Relaxed structures: I-42d AgInTe2(110) on P21/m ZrSe3(001)

2 cells of AgInTe2(110) on 6 of ZrSe3(001), with [1-10] along [1-20]; the film is strained by +4.2% and +0.7% in the plane and −2.6% along its normal. The learned potential PET-MAD placed the film on the substrate, for up to three pairs of terminations. DFT then relaxed up to 6 Å on each side of the interface, with the rest of the substrate held and the rest of the film rigid, and the same atoms of each slab alone.

The interface (20 Ag, 20 In, 108 Se, 40 Te and 36 Zr atoms), relaxed in r2SCAN+rVV10:
224
Lattice="7.522 5.4177 0 -7.522 10.8353 0 0 0 64" pbc="T T F"
Se 0.933 2.155 7.481
Se -2.819 5.233 7.456
Se 0.942 5.232 7.456
Se 4.703 5.233 7.456
Se -2.828 7.573 7.481
Se 0.933 7.573 7.481
Se 4.694 7.573 7.481
Se -6.58 10.65 7.456
Se -2.819 10.65 7.456
Se 0.942 10.65 7.456
Se -2.828 12.99 7.481
Se 0.933 12.99 7.481
Zr -0.943 6.396 9.101
Zr 2.818 6.396 9.101
Zr 6.579 6.396 9.101
Zr -4.704 11.813 9.101
Zr -0.943 11.813 9.101
Zr 2.818 11.813 9.101
Se -0.94 3.69 10.088
Se 2.821 3.69 10.088
Se -4.701 9.107 10.088
Se -0.94 9.107 10.088
Se 2.821 9.107 10.088
Se -0.94 14.525 10.088
Se 0.939 0.977 11.083
Se -2.822 6.395 11.083
Se 0.939 6.395 11.083
Se 4.7 6.395 11.083
Se -2.822 11.813 11.083
Se 0.939 11.813 11.083
Zr 0.94 3.688 12.07
Zr 4.701 3.689 12.07
Zr -2.821 9.106 12.07
Zr 0.94 9.106 12.07
Zr 4.701 9.106 12.07
Zr 0.94 14.524 12.07
Se -0.94 2.49 13.674
Se 2.821 2.49 13.674
Se -0.94 4.844 13.731
Se 2.821 4.844 13.731
Se 6.582 4.844 13.731
Se -4.701 7.907 13.674
Se -0.94 7.907 13.674
Se 2.821 7.908 13.674
Se -4.701 10.261 13.731
Se -0.94 10.261 13.731
Se 2.821 10.261 13.731
Se -0.94 13.325 13.674
Se 0.94 1.056 16.911
Se -2.821 6.474 16.911
Se 0.94 6.474 16.911
Se 4.701 6.474 16.911
Se -2.821 11.892 16.911
Se 0.94 11.892 16.911
Se 0.94 3.41 16.968
Se 4.701 3.41 16.968
Se -2.821 8.828 16.968
Se 0.94 8.828 16.968
Se 4.701 8.828 16.968
Se 0.94 14.245 16.968
Zr -0.94 2.211 18.573
Zr 2.821 2.211 18.573
Zr -4.701 7.629 18.573
Zr -0.94 7.629 18.573
Zr 2.821 7.629 18.573
Zr -0.94 13.047 18.573
Se -0.94 4.924 19.545
Se 2.821 4.924 19.545
Se 6.582 4.924 19.545
Se -4.701 10.342 19.545
Se -0.94 10.342 19.545
Se 2.821 10.342 19.545
Se 0.94 2.209 20.561
Se -2.821 7.627 20.561
Se 0.94 7.627 20.561
Se 4.701 7.627 20.561
Se -2.821 13.045 20.561
Se 0.94 13.045 20.561
Zr -2.821 4.922 21.534
Zr 0.94 4.922 21.534
Zr 4.701 4.922 21.534
Zr -6.582 10.34 21.534
Zr -2.821 10.34 21.534
Zr 0.94 10.34 21.534
Se -0.94 3.724 23.138
Se 2.821 3.724 23.138
Se -4.701 9.141 23.138
Se -0.94 9.141 23.138
Se 2.821 9.141 23.138
Se -0.94 14.559 23.138
Se -0.94 6.078 23.195
Se 2.821 6.078 23.195
Se 6.582 6.078 23.195
Se -4.701 11.495 23.195
Se -0.94 11.495 23.195
Se 2.821 11.495 23.195
Se 0.94 2.29 26.375
Se -2.821 4.644 26.432
Se 0.94 4.644 26.432
Se 4.701 4.644 26.432
Se -2.821 7.708 26.375
Se 0.94 7.708 26.375
Se 4.701 7.708 26.375
Se -6.582 10.062 26.432
Se -2.821 10.062 26.432
Se 0.94 10.062 26.432
Se -2.821 13.125 26.375
Se 0.94 13.125 26.375
Zr -0.94 3.445 28.037
Zr 2.821 3.445 28.037
Zr -4.701 8.863 28.037
Zr -0.94 8.863 28.037
Zr 2.821 8.863 28.037
Zr -0.94 14.281 28.037
Se -0.945 6.154 29.004
Se 2.818 6.158 28.998
Se 6.585 6.155 28.999
Se -4.695 11.574 29.007
Se -0.945 11.576 29.008
Se 2.822 11.572 29.009
Se 0.94 3.443 30.022
Se 4.702 3.441 30.023
Se -2.822 8.862 30.025
Se 0.942 8.86 30.021
Se 4.701 8.862 30.024
Se 0.94 14.28 30.023
Zr 0.945 0.746 30.988
Zr 0.938 6.144 30.985
Zr -2.819 6.154 30.997
Zr 4.7 6.15 30.979
Zr -2.822 11.572 31.003
Zr 0.934 11.569 30.992
Se -0.955 1.905 32.605
Se -0.944 4.982 32.647
Se 2.821 4.966 32.596
Se 6.596 4.973 32.593
Se -4.713 7.327 32.611
Se -0.921 7.331 32.602
Se 2.816 7.315 32.625
Se -4.71 10.399 32.631
Se -0.941 10.386 32.603
Se 2.823 10.398 32.638
Se -4.697 12.748 32.646
Se -0.939 12.732 32.655
Te -2.858 8.48 35.659
Te 4.639 5.702 35.778
Te 0.908 2.975 35.959
Te 0.955 11.12 35.991
Ag 3.572 3.368 36.615
Ag -3.885 6.169 36.593
In -0.368 0.585 36.696
In -0.365 8.742 36.665
Ag 3.941 6.971 38.102
Ag -3.536 9.607 38.058
Te -2.788 4.256 38.219
In 0.038 4.369 38.234
Te -2.784 12.341 38.245
In 0.037 12.508 38.244
Te 1.096 7.003 38.264
Te -6.39 9.707 38.282
Te 4.747 5.645 40.44
Te -2.775 8.354 40.44
Ag 0.02 0.281 40.465
Te 0.96 2.919 40.496
In 3.789 2.967 40.47
In -3.733 5.676 40.47
Ag 0.02 8.407 40.465
Te 0.96 11.046 40.496
Te -2.773 4.288 42.734
Ag 0.021 4.346 42.702
Te 0.96 6.985 42.676
In 3.788 7.03 42.703
Te -6.562 9.694 42.676
In -3.734 9.739 42.703
Te -2.773 12.415 42.734
Ag 0.021 12.473 42.702
In 0.028 0.259 44.944
Te 0.986 2.936 44.913
Ag 3.781 2.99 44.939
Ag -3.741 5.699 44.939
In 0.028 8.385 44.944
Te 0.986 11.062 44.913
Te 4.721 5.628 44.97
Te -2.8 8.337 44.97
Te -2.801 4.277 47.149
Te -2.801 12.403 47.149
In 0.027 4.322 47.176
Te 0.988 6.997 47.208
Ag 3.782 7.055 47.175
Te -6.534 9.706 47.208
Ag -3.74 9.764 47.175
In 0.027 12.448 47.176
Ag 0.02 0.281 49.412
Te 0.96 2.919 49.443
In 3.789 2.967 49.417
Te 4.747 5.645 49.386
In -3.733 5.676 49.417
Te -2.775 8.354 49.386
Ag 0.02 8.407 49.412
Te 0.96 11.046 49.443
Ag 0.021 4.346 51.648
Te 0.96 6.985 51.622
In 3.788 7.03 51.65
Te -6.562 9.694 51.622
In -3.734 9.739 51.65
Ag 0.021 12.473 51.648
Te -2.773 4.288 51.681
Te -2.773 12.415 51.681
Te 1.137 2.943 53.84
Te 1.137 11.069 53.84
In 0.026 0.341 53.851
Te 4.736 5.568 53.871
Te -2.786 8.277 53.871
In 0.026 8.467 53.851
Ag -3.486 5.478 54.117
Ag -3.486 13.604 54.117
In -0.38 4.704 55.379
Ag 3.66 7.577 55.396
Ag -3.862 10.285 55.396
In -0.38 12.83 55.379
Te 0.945 7.065 56.093
Te -6.577 9.774 56.093
Te -2.798 4.374 56.551
Te -2.798 12.501 56.551

The strained slab of I-42d AgInTe2(110) alone (20 Ag, 20 In and 40 Te atoms), relaxed in r2SCAN+rVV10:
80
Lattice="7.522 5.4177 0 -7.522 10.8353 0 0 0 34.56" pbc="T T F"
Te 4.745 5.738 6.847
Te -2.776 8.447 6.845
Te 0.982 3.007 7.235
Te 0.983 11.134 7.236
In -0.328 0.631 7.938
Ag 3.651 3.517 7.928
Ag -3.87 6.227 7.928
In -0.328 8.758 7.937
Ag 4.014 6.87 9.238
Ag -3.508 9.576 9.237
Te -2.776 4.233 9.466
In 0.043 4.402 9.476
Te 1.152 7.013 9.513
Te -6.37 9.721 9.513
Te -2.776 12.358 9.466
In 0.043 12.528 9.476
Ag 0.03 0.293 11.691
Te 0.971 2.931 11.722
In 3.799 2.979 11.696
In -3.723 5.688 11.696
Te 4.757 5.656 11.665
Te -2.765 8.365 11.665
Ag 0.03 8.419 11.691
Te 0.971 11.057 11.722
Ag 0.032 4.358 13.927
Te 0.97 6.997 13.901
In 3.798 7.042 13.928
Te -6.552 9.706 13.901
In -3.724 9.751 13.928
Ag 0.032 12.484 13.927
Te -2.763 4.3 13.96
Te -2.763 12.427 13.96
Te 0.996 2.948 16.138
Te 0.996 11.074 16.138
In 0.038 0.27 16.169
Ag 3.791 3.001 16.164
Te 4.732 5.64 16.195
Ag -3.731 5.71 16.164
Te -2.79 8.349 16.195
In 0.038 8.397 16.169
Te -2.791 4.288 18.375
In 0.037 4.333 18.402
Te 0.998 7.009 18.433
Ag 3.793 7.067 18.4
Te -6.524 9.718 18.433
Ag -3.729 9.775 18.4
Te -2.791 12.415 18.375
In 0.037 12.46 18.402
Ag 0.03 0.293 20.637
In 3.799 2.979 20.642
In -3.723 5.688 20.642
Te 4.757 5.656 20.611
Te -2.765 8.365 20.611
Ag 0.03 8.419 20.637
Te 0.971 2.931 20.668
Te 0.971 11.057 20.668
Te 0.97 6.997 22.848
Te -6.552 9.706 22.848
Te -2.763 4.3 22.906
Ag 0.032 4.358 22.874
In 3.798 7.042 22.875
In -3.724 9.751 22.875
Te -2.763 12.427 22.906
Ag 0.032 12.484 22.874
In 0.036 0.353 25.077
Te 1.147 2.954 25.065
Te 4.747 5.58 25.096
Te -2.775 8.289 25.096
In 0.036 8.479 25.077
Te 1.147 11.081 25.065
Ag -3.476 5.489 25.342
Ag -3.476 13.616 25.342
In -0.37 4.715 26.604
Ag 3.671 7.588 26.622
Ag -3.851 10.297 26.622
In -0.37 12.842 26.604
Te 0.955 7.077 27.318
Te -6.567 9.786 27.318
Te -2.788 4.386 27.776
Te -2.788 12.512 27.776
